Relaxed structures from a DFT study of a vacancy of N next to interstitial H in BN (F-43m)

They can include metastable forms and reference structures, such as a clean host or a free molecule. Learned potentials proposed many of the starting structures, and made any amorphous part.

A periodic cell (B128HN127, charge +1, net moment 1 μB), relaxed in DD-r2SCAN (22.4% exact exchange):
256
Lattice="-7.1836 7.1836 7.1836 7.1836 -7.1836 7.1836 7.1836 7.1836 -7.1836" pbc="T T T"
B 5.405 7.186 -5.38
B 7.268 5.473 -5.302
N 8.108 4.506 -4.462
N 6.301 6.313 -4.462
N 4.493 8.077 -4.493
B 3.58 3.581 -3.581
B 7.189 3.61 -3.589
B 5.405 5.394 -3.589
B 3.596 7.18 -3.595
B 3.592 10.772 -3.592
N 4.488 2.693 -2.694
N 8.077 2.698 -2.698
N 11.672 2.694 -2.694
N 2.696 4.487 -2.697
N 6.288 4.493 -2.694
N 4.493 6.282 -2.698
N 2.697 8.078 -2.697
N 4.489 9.877 -2.693
N 2.689 11.671 -2.69
B 3.587 1.792 -1.791
B 7.181 1.8 -1.797
B 10.771 1.801 -1.799
B 1.794 3.589 -1.794
B 5.389 3.594 -1.793
B 8.98 3.595 -1.794
B 3.595 5.386 -1.797
B 7.188 5.393 -1.79
B 1.801 7.177 -1.801
B 5.39 7.185 -1.794
B 3.596 8.976 -1.799
B 1.805 10.765 -1.806
N 0.893 0.893 -0.893
N 4.488 0.898 -0.897
N 8.079 0.9 -0.9
N 11.672 0.897 -0.898
N 2.693 2.693 -0.897
N 6.285 2.696 -0.899
N 9.876 2.694 -0.898
N 0.898 4.489 -0.898
N 4.49 4.49 -0.899
N 8.082 4.491 -0.896
N 2.695 6.284 -0.9
N 6.286 6.287 -0.896
N 4.489 8.081 -0.898
N 2.692 9.877 -0.898
B 0.006 0.003 0.019
B 3.592 0.002 0.004
B 7.181 0.001 -0.001
B 10.764 0.01 -0.01
B 1.796 1.798 0.004
B 5.387 1.797 0.001
B 8.977 1.798 -0.002
B 0 3.592 0.002
B 3.592 3.593 0.001
B 7.184 3.593 0
B 1.796 5.386 -0.001
B 5.388 5.389 0
B 3.592 7.183 -0.002
B 1.805 8.969 -0.01
N 0.924 -0.871 0.915
N 4.49 -0.896 0.9
N -0.896 0.897 0.902
N 2.703 0.908 0.901
N 6.286 0.899 0.897
N 9.88 0.894 0.896
N 0.898 2.695 0.9
N 4.492 2.697 0.898
N 8.082 2.693 0.897
N -0.898 4.489 0.899
N 2.693 4.491 0.897
N 6.285 4.491 0.898
N 9.877 4.489 0.9
N 0.896 6.286 0.896
N 4.488 6.287 0.897
N 8.079 6.284 0.9
N 2.689 8.085 0.896
N 6.283 8.082 0.9
N 0.875 9.895 0.896
H -0.617 11.956 1.181
B 3.596 -1.79 1.802
B 7.182 -1.797 1.795
B 1.816 0.022 1.806
B 5.389 0.001 1.796
B 8.98 -0.004 1.793
B 0.004 1.801 1.802
B 3.597 1.803 1.797
B 7.185 1.795 1.793
B 10.779 1.795 1.795
B -1.796 3.592 1.798
B 1.796 3.594 1.796
B 5.388 3.594 1.794
B 8.98 3.59 1.795
B -0.002 5.387 1.795
B 3.589 5.39 1.793
B 7.182 5.387 1.796
B 1.791 7.185 1.793
B 5.385 7.185 1.795
B -0.009 8.976 1.788
B 3.589 8.984 1.795
B 1.797 10.794 1.803
N 4.49 -2.693 2.696
N 2.704 -0.89 2.703
N 6.286 -0.899 2.693
N 9.884 -0.904 2.688
N 0.905 0.909 2.703
N 4.493 0.901 2.695
N 8.084 0.894 2.691
N -0.898 2.695 2.696
N 2.696 2.699 2.695
N 6.287 2.694 2.693
N 9.879 2.691 2.693
N -2.696 4.489 2.696
N 0.895 4.492 2.693
N 4.488 4.492 2.693
N 8.08 4.488 2.695
N -0.901 6.286 2.694
N 2.689 6.29 2.691
N 6.282 6.285 2.695
N 0.89 8.089 2.688
N 4.486 8.084 2.693
N -0.901 9.895 2.672
N 2.688 9.882 2.691
B 3.592 -3.588 3.594
B 7.181 -3.594 3.594
B 1.816 -1.786 3.614
B 5.389 -1.796 3.594
B 8.98 -1.8 3.589
B 0.009 0.022 3.614
B 3.598 0.005 3.597
B 7.186 -0.006 3.586
B -1.794 1.798 3.594
B 1.8 1.804 3.597
B 5.389 1.795 3.588
B 8.984 1.79 3.586
B -0.001 3.594 3.594
B 3.59 3.594 3.588
B 7.183 3.589 3.586
B -1.799 5.386 3.594
B 1.789 5.391 3.586
B 5.384 5.389 3.586
B 8.975 5.384 3.594
B -3.599 7.177 3.598
B -0.005 7.185 3.589
B 3.585 7.189 3.586
B 7.179 7.18 3.594
B -1.808 8.969 3.603
B 1.791 8.985 3.588
B 5.384 8.981 3.591
N 8.079 -4.493 4.493
N 2.703 -2.691 4.5
N 6.286 -2.695 4.491
N 0.905 -0.89 4.502
N 4.493 -0.897 4.494
N 8.084 -0.901 4.487
N -0.896 0.908 4.5
N 2.697 0.903 4.495
N 6.287 0.892 4.485
N 0.898 2.699 4.494
N 4.49 2.695 4.489
N 8.082 2.69 4.487
N -0.9 4.491 4.491
N 2.687 4.493 4.485
N 6.282 4.487 4.489
N -2.698 6.284 4.493
N 0.893 6.29 4.487
N 4.484 6.287 4.487
N 8.074 6.279 4.498
N -4.495 8.078 4.494
N -0.902 8.085 4.487
N 2.689 8.085 4.486
N 6.282 8.078 4.494
B 7.181 -5.389 5.393
B 5.387 -3.592 5.39
B 3.597 -1.795 5.395
B 7.185 -1.799 5.387
B 1.8 0.005 5.396
B 5.389 -0.005 5.388
B 0 1.803 5.395
B 3.591 1.796 5.388
B 7.191 1.773 5.365
B -1.797 3.593 5.39
B 1.79 3.594 5.388
B 5.384 3.589 5.371
B -3.594 5.386 5.393
B -0.004 5.39 5.387
B 3.568 5.396 5.365
B 7.174 5.38 5.385
B -5.393 7.18 5.394
B -1.8 7.183 5.39
B 1.788 7.189 5.383
B 5.376 7.194 5.378
N 6.285 -4.491 6.288
N 4.492 -2.694 6.29
N 2.696 -0.897 6.291
N 6.287 -0.899 6.286
N 0.898 0.901 6.291
N 4.49 0.897 6.287
N 8.082 0.895 6.282
N -0.9 2.697 6.29
N 2.692 2.695 6.287
N 6.278 2.684 6.276
N -2.697 4.49 6.288
N 0.895 4.492 6.286
N 4.479 4.484 6.276
N 8.058 4.488 6.304
N -4.496 6.282 6.291
N -0.9 6.287 6.285
N 2.69 6.287 6.282
N 6.282 6.263 6.304
B 7.253 3.476 7.068
B 5.271 5.459 7.068
B 5.389 -5.385 7.186
B 3.592 -3.592 7.185
B 1.796 -1.796 7.187
B 5.388 -1.798 7.186
B -0.001 0.001 7.187
B 3.59 -0.005 7.187
B 7.183 -0.007 7.182
B -1.797 1.797 7.185
B 1.79 1.795 7.187
B 5.384 1.779 7.181
B -3.591 3.594 7.186
B -0.004 3.594 7.186
B 3.574 3.589 7.181
B -5.386 5.394 7.202
B -1.797 5.389 7.185
B 1.788 5.389 7.182
N 4.49 -4.491 8.082
N 4.488 -0.899 8.084
N 2.687 0.892 8.085
N 6.282 0.896 8.079
N -2.697 2.696 8.082
N 0.895 2.694 8.084
N 4.478 2.684 8.076
N -4.492 4.493 8.086
N -0.9 4.491 8.083
N 2.691 4.487 8.079
N 0.897 6.285 8.08
N 4.506 6.263 8.08
B 3.589 -1.799 8.982
B 1.789 -0.006 8.984
B 5.384 -0.007 8.981
B -0.004 1.795 8.982
B 3.568 1.773 8.989
B -1.797 3.593 8.981
B 1.788 3.589 8.981
B 3.588 5.38 8.972
B 5.271 3.476 9.051
N 2.689 -0.901 9.882
N 0.893 0.894 9.882
N 4.484 0.895 9.88
N -0.9 2.693 9.88
N 2.69 2.69 9.88
N 0.897 4.488 9.878
N 4.506 4.488 9.856
B 1.788 1.79 10.782

A periodic cell (B128HN127), relaxed in DD-r2SCAN (22.4% exact exchange):
256
Lattice="-7.1836 7.1836 7.1836 7.1836 -7.1836 7.1836 7.1836 7.1836 -7.1836" pbc="T T T"
B 5.413 7.174 -5.376
B 7.312 5.517 -5.257
N 4.493 8.077 -4.49
N 8.139 4.52 -4.43
N 6.315 6.345 -4.43
B 7.194 3.618 -3.601
B 5.413 5.399 -3.601
B 3.595 7.181 -3.594
B 3.586 10.775 -3.586
N 8.08 2.698 -2.698
N 11.675 2.689 -2.69
N 2.703 4.49 -2.704
N 6.291 4.497 -2.697
N 4.493 6.285 -2.698
N 2.693 8.081 -2.694
N 4.484 9.88 -2.69
N 2.682 11.674 -2.683
B 7.184 1.801 -1.801
B 1.8 3.591 -1.8
B 5.392 3.598 -1.801
B 8.983 3.592 -1.793
B 3.596 5.39 -1.801
B 7.189 5.394 -1.792
B 1.796 7.183 -1.797
B 5.387 7.189 -1.793
B 3.586 8.982 -1.793
N 0.896 0.894 -0.893
N 4.491 0.902 -0.902
N 8.082 0.899 -0.9
N 2.696 2.696 -0.902
N 6.287 2.697 -0.901
N 9.88 2.689 -0.895
N 0.9 4.489 -0.9
N 4.492 4.492 -0.901
N 8.083 4.489 -0.895
N 2.693 6.287 -0.9
N 6.284 6.288 -0.895
N 4.484 8.085 -0.895
N 2.682 9.883 -0.892
B 0.01 -0.01 0.027
B 3.593 0.005 0.001
B 7.184 0.001 -0.002
B 1.8 1.799 0.001
B 5.39 1.799 -0.003
B 8.983 1.791 0
B 0.002 3.591 0.001
B 3.594 3.595 -0.003
B 7.185 3.592 -0.001
B 1.796 5.389 -0.002
B 5.387 5.39 -0.001
B 8.979 5.386 0.003
B 3.586 7.189 0
B 7.18 7.185 0.003
B 1.78 8.992 -0.001
N 4.491 -0.895 0.898
N 0.956 -0.839 0.929
N -0.892 0.894 0.905
N 2.714 0.919 0.9
N 6.287 0.899 0.896
N 9.886 0.887 0.899
N 0.9 2.696 0.898
N 4.496 2.701 0.896
N 8.084 2.691 0.898
N 11.675 2.69 0.901
N -0.898 4.489 0.9
N 2.694 4.492 0.896
N 6.286 4.491 0.898
N 9.877 4.487 0.901
N 0.896 6.287 0.897
N 4.486 6.289 0.898
N 8.078 6.283 0.9
N 2.682 8.092 0.899
N 6.282 8.083 0.901
N 0.852 9.909 0.9
N 4.485 9.88 0.901
H -0.507 12.066 1.291
B 3.594 -1.79 1.803
B 1.829 0.035 1.806
B 5.389 0.001 1.794
B 8.983 -0.005 1.795
B 0.005 1.799 1.803
B 3.602 1.807 1.794
B 7.185 1.795 1.794
B 10.779 1.79 1.798
B -1.797 3.591 1.799
B 1.796 3.595 1.794
B 5.39 3.595 1.794
B 8.979 3.589 1.798
B -0.002 5.388 1.795
B 3.589 5.391 1.794
B 7.181 5.387 1.797
B 1.79 7.189 1.795
B 5.384 7.185 1.798
B -0.01 8.989 1.788
B 3.585 8.985 1.798
B 1.785 10.802 1.808
N -0.897 9.909 2.65
N 4.491 -2.694 2.697
N 2.714 -0.885 2.708
N 6.287 -0.901 2.691
N 9.883 -0.903 2.689
N 0.91 0.919 2.708
N 4.495 0.901 2.692
N 8.084 0.895 2.692
N -0.9 2.696 2.697
N 2.696 2.7 2.692
N 6.287 2.693 2.692
N 9.877 2.691 2.696
N -2.698 4.489 2.698
N 0.894 4.492 2.691
N 4.488 4.492 2.692
N 8.079 4.488 2.695
N -0.901 6.287 2.693
N 2.69 6.289 2.692
N 6.283 6.285 2.695
N 0.892 8.088 2.689
N 4.486 8.082 2.696
N 2.688 9.882 2.694
B 3.593 -3.591 3.597
B 7.184 -3.594 3.593
B 1.829 -1.786 3.627
B 5.389 -1.798 3.593
B 8.983 -1.798 3.588
B 0.009 0.035 3.627
B 3.601 0.004 3.596
B 7.185 -0.006 3.586
B -1.797 1.799 3.597
B 1.799 1.806 3.596
B 5.388 1.792 3.584
B 8.979 1.794 3.592
B -0.003 3.595 3.593
B 3.587 3.593 3.584
B 7.18 3.59 3.591
B -1.799 5.389 3.593
B 1.789 5.39 3.586
B 5.385 5.386 3.591
B 8.974 5.386 3.597
B -3.594 7.183 3.593
B -0.003 7.189 3.588
B 3.589 7.185 3.592
B 7.181 7.179 3.597
B -1.798 8.992 3.578
B 1.792 8.984 3.59
B 5.386 8.975 3.597
N 8.082 -4.492 4.491
N 2.714 -2.692 4.512
N 6.287 -2.697 4.491
N 0.91 -0.885 4.511
N 4.495 -0.9 4.493
N 8.084 -0.9 4.488
N -0.898 0.919 4.512
N 2.695 0.9 4.493
N 6.285 0.887 4.48
N 0.894 2.7 4.493
N 4.481 2.686 4.477
N 8.076 2.692 4.492
N -0.902 4.492 4.491
N 2.682 4.49 4.48
N 6.278 4.484 4.488
N -2.698 6.287 4.491
N 0.894 6.289 4.488
N 4.487 6.282 4.492
N 8.075 6.281 4.497
N -4.491 8.081 4.491
N -0.899 8.091 4.48
N 2.692 8.082 4.49
N 6.285 8.071 4.5
N -2.689 9.883 4.48
B 7.184 -5.393 5.393
B 5.39 -3.595 5.392
B 3.602 -1.799 5.399
B 7.185 -1.798 5.387
B 1.799 0.004 5.398
B 5.388 -0.008 5.384
B -0.004 1.807 5.399
B 3.585 1.79 5.383
B 7.177 1.779 5.371
B -1.8 3.595 5.392
B 1.787 3.593 5.384
B 5.37 3.575 5.366
B 8.964 3.591 5.4
B -3.598 5.39 5.393
B -0.003 5.391 5.387
B 3.573 5.382 5.371
B 7.174 5.379 5.398
B -5.392 7.181 5.393
B -1.798 7.189 5.383
B 1.794 7.185 5.387
B 5.385 7.169 5.4
B -3.591 8.982 5.384
B 3.593 8.975 5.39
N 6.287 -4.494 6.289
N 4.496 -2.697 6.293
N 2.696 -0.9 6.293
N 6.287 -0.901 6.286
N 0.894 0.901 6.293
N 4.481 0.885 6.279
N 8.076 0.899 6.285
N -0.902 2.701 6.293
N 2.68 2.686 6.279
N 6.261 2.661 6.253
N -2.699 4.492 6.289
N 0.894 4.492 6.286
N 4.455 4.466 6.253
N 8.036 4.492 6.318
N 6.287 6.241 6.318
N -4.495 6.285 6.29
N -0.9 6.289 6.283
N 2.694 6.282 6.285
N 4.494 8.071 6.292
B 7.109 3.536 7.128
B 5.33 5.314 7.128
B 5.392 -5.394 7.19
B 3.594 -3.595 7.188
B 5.39 -1.799 7.187
B 3.587 -0.008 7.185
B 7.18 -0.001 7.183
B -1.8 1.799 7.188
B 1.787 1.792 7.185
B 5.37 1.773 7.167
B -3.599 3.598 7.19
B -0.004 3.595 7.187
B 3.568 3.575 7.167
B -5.399 5.399 7.21
B -1.798 5.39 7.184
B 1.793 5.386 7.183
B 3.603 7.169 7.183
N 4.488 -0.901 8.084
N 2.682 0.887 8.083
N 6.278 0.896 8.076
N 0.894 2.693 8.084
N 4.455 2.661 8.059
N -4.495 4.497 8.089
N -0.9 4.491 8.084
N 2.691 4.484 8.076
N 4.521 6.241 8.084
N 0.898 6.285 8.08
B 5.33 3.536 8.907
B 3.589 -1.798 8.983
B 1.789 -0.006 8.982
B 5.385 -0.001 8.978
B -0.003 1.795 8.983
B 3.573 1.779 8.975
B -1.798 3.592 8.983
B 1.793 3.59 8.978
B -0.001 5.387 8.979
B 3.6 5.379 8.971
N 4.52 4.492 9.834
N 2.69 -0.9 9.881
N 0.894 0.895 9.881
N 4.487 0.899 9.874
N -0.9 2.691 9.882
N 2.694 2.692 9.874
N 0.898 4.488 9.877
B 1.794 1.794 10.777
B 3.603 3.591 10.762

A periodic cell (B128HN127, charge +1, net moment 1 μB), relaxed in r2SCAN:
256
Lattice="-7.2192 7.2192 7.2192 7.2192 -7.2192 7.2192 7.2192 7.2192 -7.2192" pbc="T T T"
B 5.432 7.222 -5.407
B 7.303 5.499 -5.329
N 8.147 4.528 -4.485
N 6.332 6.344 -4.485
N 4.516 8.117 -4.515
B 3.597 3.598 -3.598
B 7.225 3.628 -3.606
B 5.432 5.421 -3.606
B 3.614 7.215 -3.613
B 3.61 10.826 -3.61
N 4.51 2.706 -2.708
N 8.117 2.712 -2.711
N 11.729 2.707 -2.707
N 2.71 4.509 -2.71
N 6.319 4.516 -2.708
N 4.516 6.313 -2.711
N 2.71 8.118 -2.711
N 4.511 9.926 -2.707
N 2.702 11.729 -2.703
B 3.604 1.801 -1.799
B 7.217 1.809 -1.806
B 10.824 1.81 -1.808
B 1.802 3.606 -1.802
B 5.415 3.612 -1.802
B 9.024 3.613 -1.803
B 3.613 5.413 -1.806
B 7.224 5.42 -1.799
B 1.81 7.212 -1.81
B 5.417 7.221 -1.803
B 3.614 9.02 -1.808
B 1.815 10.817 -1.815
N 0.897 0.898 -0.897
N 4.51 0.902 -0.902
N 8.119 0.905 -0.905
N 11.729 0.902 -0.903
N 2.706 2.706 -0.902
N 6.316 2.709 -0.904
N 9.925 2.707 -0.903
N 0.903 4.511 -0.903
N 4.513 4.512 -0.904
N 8.122 4.513 -0.901
N 2.709 6.315 -0.905
N 6.317 6.318 -0.901
N 4.511 8.121 -0.903
N 2.705 9.925 -0.903
B 0.005 0.003 0.019
B 3.61 0.002 0.004
B 7.217 0.001 -0.001
B 10.816 0.011 -0.011
B 1.805 1.806 0.004
B 5.414 1.806 0.001
B 9.022 1.807 -0.003
B 0 3.609 0.002
B 3.61 3.61 0.001
B 7.219 3.611 0
B 1.805 5.413 -0.001
B 5.414 5.416 0
B 3.61 7.218 -0.003
B 1.815 9.013 -0.011
N 0.928 -0.876 0.919
N 4.512 -0.901 0.904
N -0.9 0.902 0.907
N 2.716 0.912 0.906
N 6.317 0.903 0.902
N 9.929 0.899 0.9
N 0.903 2.708 0.904
N 4.514 2.711 0.902
N 8.122 2.706 0.902
N -0.903 4.512 0.904
N 2.707 4.513 0.902
N 6.316 4.513 0.902
N 9.926 4.511 0.904
N 0.901 6.317 0.901
N 4.51 6.318 0.902
N 8.119 6.315 0.905
N 2.702 8.125 0.9
N 6.314 8.122 0.904
N 0.879 9.944 0.9
H -0.619 12.015 1.187
B 3.614 -1.799 1.811
B 7.217 -1.806 1.804
B 1.825 0.022 1.815
B 5.416 0.001 1.805
B 9.024 -0.004 1.802
B 0.004 1.81 1.811
B 3.615 1.811 1.806
B 7.22 1.803 1.802
B 10.832 1.803 1.804
B -1.805 3.609 1.806
B 1.805 3.612 1.805
B 5.415 3.611 1.803
B 9.024 3.608 1.804
B -0.002 5.413 1.804
B 3.607 5.417 1.802
B 7.217 5.413 1.804
B 1.8 7.221 1.802
B 5.411 7.221 1.804
B -0.009 9.021 1.797
B 3.607 9.028 1.804
B 1.806 10.847 1.812
N 4.512 -2.706 2.709
N 2.717 -0.894 2.716
N 6.318 -0.904 2.706
N 9.933 -0.909 2.701
N 0.91 0.914 2.716
N 4.516 0.906 2.709
N 8.125 0.899 2.704
N -0.902 2.708 2.709
N 2.71 2.712 2.709
N 6.318 2.707 2.706
N 9.928 2.704 2.706
N -2.709 4.511 2.709
N 0.9 4.514 2.706
N 4.511 4.514 2.706
N 8.12 4.51 2.708
N -0.906 6.317 2.707
N 2.702 6.321 2.704
N 6.313 6.316 2.708
N 0.895 8.129 2.701
N 4.508 8.124 2.706
N -0.906 9.944 2.686
N 2.701 9.931 2.704
B 3.61 -3.606 3.612
B 7.217 -3.611 3.612
B 1.825 -1.795 3.632
B 5.416 -1.805 3.611
B 9.024 -1.809 3.606
B 0.009 0.021 3.632
B 3.616 0.005 3.615
B 7.222 -0.006 3.604
B -1.802 1.806 3.612
B 1.809 1.813 3.615
B 5.416 1.804 3.605
B 9.029 1.799 3.603
B -0.001 3.612 3.611
B 3.608 3.612 3.605
B 7.219 3.607 3.603
B -1.808 5.413 3.612
B 1.797 5.418 3.604
B 5.411 5.415 3.603
B 9.019 5.411 3.612
B -3.617 7.212 3.616
B -0.005 7.221 3.606
B 3.602 7.225 3.603
B 7.214 7.215 3.612
B -1.817 9.013 3.621
B 1.799 9.03 3.606
B 5.41 9.026 3.609
N 8.119 -4.515 4.515
N 2.716 -2.704 4.522
N 6.317 -2.708 4.513
N 0.91 -0.894 4.524
N 4.516 -0.901 4.516
N 8.125 -0.906 4.509
N -0.9 0.912 4.522
N 2.711 0.907 4.517
N 6.319 0.897 4.507
N 0.903 2.712 4.516
N 4.512 2.709 4.512
N 8.123 2.703 4.509
N -0.905 4.513 4.513
N 2.701 4.515 4.507
N 6.313 4.509 4.511
N -2.712 6.315 4.515
N 0.898 6.321 4.509
N 4.506 6.319 4.509
N 8.114 6.31 4.52
N -4.517 8.118 4.517
N -0.906 8.125 4.509
N 2.702 8.126 4.508
N 6.313 8.118 4.516
B 7.217 -5.416 5.419
B 5.414 -3.609 5.416
B 3.615 -1.804 5.422
B 7.22 -1.808 5.414
B 1.809 0.005 5.423
B 5.416 -0.005 5.414
B 0 1.811 5.422
B 3.609 1.805 5.415
B 7.227 1.782 5.392
B -1.806 3.61 5.416
B 1.799 3.612 5.414
B 5.411 3.607 5.398
B -3.612 5.413 5.419
B -0.004 5.417 5.414
B 3.585 5.424 5.392
B 7.21 5.406 5.412
B -5.42 7.215 5.421
B -1.809 7.218 5.417
B 1.796 7.225 5.409
B 5.402 7.23 5.404
N 6.316 -4.514 6.319
N 4.514 -2.708 6.321
N 2.71 -0.901 6.322
N 6.318 -0.904 6.317
N 0.903 0.906 6.322
N 4.512 0.902 6.319
N 8.123 0.899 6.313
N -0.904 2.711 6.321
N 2.705 2.709 6.319
N 6.31 2.698 6.308
N -2.71 4.512 6.319
N 0.9 4.514 6.317
N 4.502 4.507 6.308
N 8.098 4.51 6.335
N -4.518 6.313 6.322
N -0.905 6.318 6.316
N 2.703 6.319 6.313
N 6.313 6.295 6.335
B 7.292 3.492 7.102
B 5.295 5.489 7.102
B 5.415 -5.412 7.222
B 3.61 -3.609 7.221
B 1.805 -1.805 7.222
B 5.415 -1.807 7.221
B -0.001 0.001 7.222
B 3.608 -0.005 7.222
B 7.219 -0.007 7.217
B -1.806 1.806 7.221
B 1.799 1.804 7.222
B 5.411 1.788 7.217
B -3.608 3.612 7.222
B -0.004 3.611 7.221
B 3.592 3.607 7.217
B -5.413 5.421 7.238
B -1.806 5.416 7.221
B 1.797 5.415 7.217
N 4.513 -4.514 8.122
N 4.511 -0.904 8.124
N 2.701 0.897 8.125
N 6.313 0.901 8.12
N -2.71 2.709 8.122
N 0.9 2.707 8.124
N 4.501 2.698 8.117
N -4.514 4.516 8.126
N -0.904 4.513 8.123
N 2.705 4.509 8.12
N 0.902 6.316 8.12
N 4.528 6.295 8.12
B 3.607 -1.808 9.027
B 1.797 -0.006 9.028
B 5.411 -0.007 9.025
B -0.004 1.803 9.027
B 3.585 1.782 9.034
B -1.806 3.611 9.026
B 1.797 3.607 9.025
B 3.605 5.406 9.016
B 5.295 3.492 9.099
N 2.702 -0.906 9.931
N 0.898 0.899 9.931
N 4.506 0.899 9.929
N -0.905 2.706 9.929
N 2.703 2.703 9.929
N 0.902 4.51 9.926
N 4.528 4.51 9.905
B 1.796 1.799 10.835
